Relaxed surfaces of ScSiNa (P4/nmm)

Miller indices refer to the conventional cell with roughly a = 4.5 Å, c = 6.6 Å. A slab's termination, or an adsorbate's site, needn't be the most stable one. Unless it was free, the lattice is the bulk crystal's, which may come from another functional.

A (001) slab (4 Na, 4 Sc and 4 Si atoms), relaxed in r2SCAN:
12
Lattice="4.7857 0 0 0 4.7857 0 0 0 26.8778" pbc="T T F"
Na 3.589 3.589 7.634
Si 1.196 1.196 8.733
Sc 3.589 1.196 10.028
Sc 1.196 3.589 10.028
Si 3.589 3.589 11.282
Na 1.196 1.196 12.576
Na 3.589 3.589 14.302
Si 1.196 1.196 15.596
Sc 3.589 1.196 16.85
Sc 1.196 3.589 16.85
Si 3.589 3.589 18.145
Na 1.196 1.196 19.244
